Relaxed structures from a DFT study of the aqueous equilibrium [VOF2(HF)(H2O)2]⁺ ⇌ [VOF3(H2O)2] + H⁺

They can include metastable forms and fragments. Learned potentials proposed many of the starting structures.

A dissolved species (3 F, 5 H, 3 O and 1 V atoms, charge +1, singlet), relaxed in B3LYP-D4 in a continuum of water:
12
pbc="F F F"
V -0.506 0.718 -0.525
F -1.557 1.687 0.478
F 0.685 1.959 -0.859
F 0.601 0.737 1.742
O -1.25 -0.937 0.335
O -1.271 0.551 -1.858
O 1.089 -0.524 -0.833
H 1.456 0.35 1.816
H -1.474 -1.703 -0.226
H -0.883 -1.278 1.173
H 1.122 -1.412 -0.436
H 1.988 -0.148 -0.807

A dissolved species (3 F, 5 H, 3 O and 1 V atoms, charge +1, singlet), relaxed in B3LYP-D4 in a continuum of water:
12
pbc="F F F"
V -0.236 0.987 -0.086
F 1.135 2.046 0.136
F -0.44 1.253 -1.807
F 1.733 -0.358 -0.848
O 0.299 -0.013 1.57
O -1.424 1.735 0.562
O -1.111 -0.807 -0.532
H -0.378 -0.241 2.234
H -0.95 -1.597 0.014
H -1.131 -1.088 -1.465
H 0.937 -0.751 1.526
H 1.565 -1.165 -1.303

A dissolved species (3 F, 5 H, 3 O and 1 V atoms, charge +1, singlet), relaxed in B3LYP-D4 in a continuum of water:
12
pbc="F F F"
V -0.508 0.059 -0.357
F -1.131 1.034 0.962
F 0.872 -0.883 -0.899
F 1.334 0.182 1.606
O -1.187 -1.545 0.651
O -1.561 -0.009 -1.485
O 0.387 1.737 -1.023
H 2.14 -0.272 1.446
H -1.381 -2.352 0.137
H -0.723 -1.822 1.463
H 1.153 2.086 -0.528
H 0.607 1.786 -1.972
